Relaxed structures: In0.4375Ga0.5625As0.9375Sb0.0625/In0.125Ga0.875As0.625Sb0.375 on InP(001)

Each layer is strained to the substrate's lattice, and an alloy is one quasirandom cell.

A superlattice of the two layers (As40Ga34In14Sb8), relaxed in r2SCAN:
96
Lattice="8.3226 0 0 0 8.3226 0 0 0 35.1811" pbc="T T T"
Ga 4.154 4.142 0.703
In 0.012 4.196 0.664
In 0.011 8.284 0.666
In 4.153 0.051 0.751
As 6.15 4.234 2.147
As 2.177 4.241 2.175
As 2.058 8.228 2.304
As 6.268 8.234 2.277
In 2.087 2.113 3.716
In 6.238 2.114 3.702
Ga 2.119 6.196 3.696
Ga 6.209 6.195 3.654
As 8.303 6.126 5.024
As 4.188 6.231 5.125
As 4.168 2.071 5.281
As 8.319 2.181 5.262
Ga 4.18 4.178 6.562
Ga 8.302 4.22 6.602
Ga 4.184 8.289 6.574
In 8.298 8.251 6.612
As 2.103 4.243 7.912
As 6.215 4.166 7.998
As 2.208 8.233 8.015
As 6.111 0.005 8.104
Ga 2.219 6.201 9.374
Ga 6.117 6.211 9.392
In 2.108 2.112 9.478
Ga 6.19 2.122 9.482
Sb 0.01 6.248 10.76
As 8.213 2.076 10.906
As 4.165 6.134 10.882
As 4.249 2.189 11.026
Ga 4.182 4.217 12.447
In 4.18 8.27 12.432
In 8.295 0.026 12.53
In 8.3 4.137 12.509
As 2.192 4.243 13.929
As 6.127 4.263 13.978
As 2.106 8.235 14.035
As 6.208 8.219 14.087
Ga 2.097 6.208 15.444
In 2.14 2.108 15.46
In 6.181 2.11 15.486
Ga 6.222 6.208 15.499
As 0.014 6.205 16.852
As 4.142 6.22 16.898
As 0.01 2.107 16.967
As 4.148 2.098 17.108
Ga 0.009 8.308 18.235
Ga 0.011 4.171 18.321
Ga 4.145 8.271 18.32
Ga 4.146 4.209 18.391
As 6.266 8.298 19.613
As 6.265 4.17 19.709
As 2.05 8.299 19.667
As 2.053 4.172 19.765
Ga 6.251 2.032 21.028
Ga 6.318 6.273 21.022
Ga 2.07 2.032 21.098
Ga 1.985 6.277 21.096
As 4.2 1.982 22.444
As 8.286 1.986 22.449
Sb 4.187 6.317 22.538
As 8.277 6.339 22.488
Ga 8.235 0.016 23.946
In 8.246 4.154 23.947
Ga 4.268 0.119 24.053
In 4.26 4.023 24.079
As 6.286 0.045 25.497
Sb 2.055 0.052 25.502
Sb 2.046 4.126 25.7
As 6.299 4.131 25.689
Ga 6.254 6.29 26.931
Ga 6.346 2.044 27.035
Ga 2.084 6.305 27.098
Ga 1.956 2.029 27.216
As 8.27 2.046 28.604
Sb 4.193 2.053 28.582
Sb 4.209 6.277 28.595
Sb 8.286 6.281 28.602
Ga 8.296 4.053 30.039
Ga 8.292 0.113 30.127
Ga 4.186 4.152 30.134
Ga 4.189 0.017 30.197
As 2.049 4.122 31.438
As 2.066 0.052 31.503
As 6.275 4.12 31.491
As 6.256 0.051 31.563
Ga 1.986 6.229 32.77
Ga 6.339 6.227 32.812
Ga 2.095 2.109 32.936
Ga 6.23 2.109 32.98
As 0.014 6.239 34.211
As 0.014 2.083 34.301
Sb 4.151 6.176 34.253
As 4.15 2.178 34.386
